Relaxed structures from a DFT study of the step H(g) + Cl* → HCl(g) (at a surface Si atom) on Cl-covered Si(001)-2×1

They can include metastable forms, forms that only their symmetry keeps from distorting, and reference structures, such as a clean host or a free molecule. Many lattices were held, and may come from another functional. Learned potentials proposed many of the starting structures, and made any amorphous part.

A slab (16 Cl, 32 H and 112 Si atoms), relaxed in rev-vdW-DF2 with the first 64 atoms held:
160
Lattice="15.3748 0 0 0 15.3748 0 0 0 21" pbc="T T F"
H 1.922 0.789 4.75
H 5.766 0.789 4.75
H 9.609 0.789 4.75
H 13.453 0.789 4.75
H 1.922 3.055 4.75
H 5.766 3.055 4.75
H 9.609 3.055 4.75
H 13.453 3.055 4.75
H 1.922 4.633 4.75
H 5.766 4.633 4.75
H 9.609 4.633 4.75
H 13.453 4.633 4.75
H 1.922 6.899 4.75
H 5.766 6.899 4.75
H 9.609 6.899 4.75
H 13.453 6.899 4.75
H 1.922 8.476 4.75
H 5.766 8.476 4.75
H 9.609 8.476 4.75
H 13.453 8.476 4.75
H 1.922 10.742 4.75
H 5.766 10.742 4.75
H 9.609 10.742 4.75
H 13.453 10.742 4.75
H 1.922 12.32 4.75
H 5.766 12.32 4.75
H 9.609 12.32 4.75
H 13.453 12.32 4.75
H 1.922 14.586 4.75
H 5.766 14.586 4.75
H 9.609 14.586 4.75
H 13.453 14.586 4.75
Si 1.922 1.922 5.718
Si 5.766 1.922 5.718
Si 9.609 1.922 5.718
Si 13.453 1.922 5.718
Si 1.922 5.766 5.718
Si 5.766 5.766 5.718
Si 9.609 5.766 5.718
Si 13.453 5.766 5.718
Si 1.922 9.609 5.718
Si 5.766 9.609 5.718
Si 9.609 9.609 5.718
Si 13.453 9.609 5.718
Si 1.922 13.453 5.718
Si 5.766 13.453 5.718
Si 9.609 13.453 5.718
Si 13.453 13.453 5.718
Si 0 1.922 7.077
Si 3.844 1.922 7.077
Si 7.687 1.922 7.077
Si 11.531 1.922 7.077
Si 0 5.766 7.077
Si 3.844 5.766 7.077
Si 7.687 5.766 7.077
Si 11.531 5.766 7.077
Si 0 9.609 7.077
Si 3.844 9.609 7.077
Si 7.687 9.609 7.077
Si 11.531 9.609 7.077
Si 0 13.453 7.077
Si 3.844 13.453 7.077
Si 7.687 13.453 7.077
Si 11.531 13.453 7.077
Si 3.874 0 8.444
Si 7.657 0 8.444
Si 11.561 0 8.444
Si 15.344 0 8.444
Si 3.874 3.844 8.444
Si 7.657 3.844 8.444
Si 11.561 3.844 8.444
Si 15.344 3.844 8.444
Si 3.874 7.687 8.444
Si 7.657 7.687 8.444
Si 11.561 7.687 8.444
Si 15.345 7.687 8.444
Si 3.874 11.531 8.444
Si 7.657 11.531 8.444
Si 11.561 11.531 8.444
Si 15.344 11.531 8.444
Si 1.922 0 9.734
Si 9.609 0 9.734
Si 1.922 3.844 9.734
Si 9.609 3.844 9.734
Si 1.922 7.687 9.734
Si 9.609 7.687 9.734
Si 1.922 11.531 9.734
Si 9.609 11.531 9.734
Si 5.766 0 9.884
Si 13.453 0 9.884
Si 5.766 3.844 9.884
Si 13.453 3.844 9.884
Si 5.766 7.687 9.884
Si 13.453 7.687 9.884
Si 5.766 11.531 9.884
Si 13.453 11.531 9.884
Si 1.922 1.922 11.065
Si 9.609 1.922 11.065
Si 1.922 5.765 11.065
Si 9.609 5.765 11.066
Si 1.922 9.609 11.065
Si 9.61 9.609 11.066
Si 1.922 13.453 11.065
Si 9.61 13.453 11.066
Si 5.765 1.922 11.288
Si 13.453 1.922 11.288
Si 5.766 5.765 11.288
Si 13.453 5.766 11.288
Si 5.766 9.609 11.288
Si 13.453 9.609 11.288
Si 5.766 13.453 11.288
Si 13.453 13.453 11.288
Si 0.088 1.922 12.553
Si 3.755 1.922 12.552
Si 7.776 1.922 12.552
Si 11.443 1.922 12.552
Si 0.088 5.765 12.552
Si 3.755 5.766 12.552
Si 7.776 5.765 12.552
Si 11.443 5.766 12.553
Si 0.088 9.609 12.552
Si 3.755 9.609 12.552
Si 7.776 9.609 12.552
Si 11.443 9.609 12.553
Si 0.088 13.453 12.553
Si 3.755 13.453 12.552
Si 7.776 13.453 12.552
Si 11.443 13.453 12.553
Si 0.709 0 13.774
Si 3.135 0 13.773
Si 8.396 0 13.774
Si 10.823 0 13.774
Si 0.709 3.844 13.774
Si 3.135 3.844 13.774
Si 8.396 3.843 13.774
Si 10.822 3.844 13.774
Si 0.708 7.687 13.774
Si 3.135 7.687 13.773
Si 8.396 7.687 13.774
Si 10.823 7.687 13.774
Si 0.709 11.531 13.774
Si 3.135 11.531 13.773
Si 8.396 11.531 13.774
Si 10.823 11.531 13.774
Cl 3.85 0 15.72
Cl 7.682 -0.001 15.721
Cl 11.538 0.001 15.721
Cl 15.37 0 15.721
Cl 3.851 3.844 15.721
Cl 7.681 3.843 15.721
Cl 11.537 3.843 15.721
Cl 15.368 3.843 15.721
Cl 3.849 7.688 15.72
Cl 7.68 7.687 15.721
Cl 11.538 7.688 15.721
Cl 15.368 7.687 15.721
Cl 3.85 11.532 15.72
Cl 7.682 11.53 15.721
Cl 11.538 11.531 15.72
Cl 15.369 11.531 15.721

A slab (16 Cl, 32 H and 112 Si atoms), relaxed in PBEsol with the first 64 atoms held:
160
Lattice="15.3748 0 0 0 15.3748 0 0 0 21" pbc="T T F"
H 1.922 0.789 4.75
H 5.766 0.789 4.75
H 9.609 0.789 4.75
H 13.453 0.789 4.75
H 1.922 3.055 4.75
H 5.766 3.055 4.75
H 9.609 3.055 4.75
H 13.453 3.055 4.75
H 1.922 4.633 4.75
H 5.766 4.633 4.75
H 9.609 4.633 4.75
H 13.453 4.633 4.75
H 1.922 6.899 4.75
H 5.766 6.899 4.75
H 9.609 6.899 4.75
H 13.453 6.899 4.75
H 1.922 8.476 4.75
H 5.766 8.476 4.75
H 9.609 8.476 4.75
H 13.453 8.476 4.75
H 1.922 10.742 4.75
H 5.766 10.742 4.75
H 9.609 10.742 4.75
H 13.453 10.742 4.75
H 1.922 12.32 4.75
H 5.766 12.32 4.75
H 9.609 12.32 4.75
H 13.453 12.32 4.75
H 1.922 14.586 4.75
H 5.766 14.586 4.75
H 9.609 14.586 4.75
H 13.453 14.586 4.75
Si 1.922 1.922 5.718
Si 5.766 1.922 5.718
Si 9.609 1.922 5.718
Si 13.453 1.922 5.718
Si 1.922 5.766 5.718
Si 5.766 5.766 5.718
Si 9.609 5.766 5.718
Si 13.453 5.766 5.718
Si 1.922 9.609 5.718
Si 5.766 9.609 5.718
Si 9.609 9.609 5.718
Si 13.453 9.609 5.718
Si 1.922 13.453 5.718
Si 5.766 13.453 5.718
Si 9.609 13.453 5.718
Si 13.453 13.453 5.718
Si 0 1.922 7.077
Si 3.844 1.922 7.077
Si 7.687 1.922 7.077
Si 11.531 1.922 7.077
Si 0 5.766 7.077
Si 3.844 5.766 7.077
Si 7.687 5.766 7.077
Si 11.531 5.766 7.077
Si 0 9.609 7.077
Si 3.844 9.609 7.077
Si 7.687 9.609 7.077
Si 11.531 9.609 7.077
Si 0 13.453 7.077
Si 3.844 13.453 7.077
Si 7.687 13.453 7.077
Si 11.531 13.453 7.077
Si 3.875 0 8.433
Si 7.656 0 8.433
Si 11.563 0 8.433
Si 15.343 0 8.433
Si 3.876 3.844 8.433
Si 7.656 3.844 8.433
Si 11.563 3.844 8.433
Si 15.343 3.844 8.433
Si 3.876 7.687 8.433
Si 7.656 7.687 8.433
Si 11.563 7.687 8.433
Si 15.343 7.687 8.433
Si 3.875 11.531 8.433
Si 7.656 11.531 8.433
Si 11.563 11.531 8.433
Si 15.343 11.531 8.433
Si 1.922 0 9.712
Si 9.609 0 9.712
Si 1.922 3.843 9.712
Si 9.609 3.844 9.712
Si 1.922 7.687 9.712
Si 9.609 7.687 9.712
Si 1.922 11.531 9.712
Si 9.609 11.531 9.712
Si 5.766 0 9.867
Si 13.453 0 9.867
Si 5.766 3.844 9.867
Si 13.453 3.844 9.867
Si 5.766 7.687 9.867
Si 13.453 7.688 9.867
Si 5.766 11.531 9.867
Si 13.453 11.531 9.867
Si 1.922 1.922 11.035
Si 9.609 1.922 11.035
Si 1.922 5.765 11.035
Si 9.609 5.766 11.035
Si 1.922 9.609 11.035
Si 9.609 9.609 11.035
Si 1.922 13.453 11.035
Si 9.609 13.453 11.035
Si 5.766 1.922 11.261
Si 13.453 1.922 11.261
Si 5.766 5.765 11.261
Si 13.453 5.766 11.261
Si 5.766 9.609 11.261
Si 13.453 9.609 11.261
Si 5.766 13.453 11.261
Si 13.453 13.453 11.261
Si 0.091 1.922 12.513
Si 3.752 1.922 12.513
Si 7.779 1.922 12.513
Si 11.44 1.922 12.512
Si 0.091 5.765 12.512
Si 3.753 5.765 12.512
Si 7.779 5.765 12.513
Si 11.44 5.766 12.512
Si 0.091 9.609 12.513
Si 3.753 9.609 12.512
Si 7.779 9.609 12.512
Si 11.44 9.609 12.513
Si 0.091 13.453 12.513
Si 3.753 13.453 12.512
Si 7.779 13.453 12.512
Si 11.44 13.453 12.513
Si 0.715 0 13.723
Si 3.129 0 13.722
Si 8.402 0 13.722
Si 10.816 0 13.723
Si 0.715 3.844 13.722
Si 3.129 3.844 13.722
Si 8.403 3.843 13.723
Si 10.817 3.844 13.722
Si 0.715 7.687 13.722
Si 3.129 7.687 13.722
Si 8.402 7.687 13.722
Si 10.816 7.687 13.722
Si 0.715 11.531 13.723
Si 3.13 11.531 13.722
Si 8.402 11.531 13.722
Si 10.816 11.531 13.723
Cl 0.022 -0.001 15.665
Cl 3.822 0.002 15.664
Cl 11.507 0.002 15.665
Cl 0.022 3.843 15.664
Cl 3.82 3.844 15.665
Cl 7.711 3.842 15.665
Cl 11.51 3.844 15.664
Cl 0.023 7.686 15.664
Cl 3.823 7.688 15.664
Cl 7.711 7.686 15.665
Cl 11.509 7.688 15.665
Cl 0.024 11.529 15.665
Cl 3.822 11.532 15.664
Cl 7.709 11.53 15.664
Cl 11.508 11.532 15.665
Cl 7.71 15.373 15.664
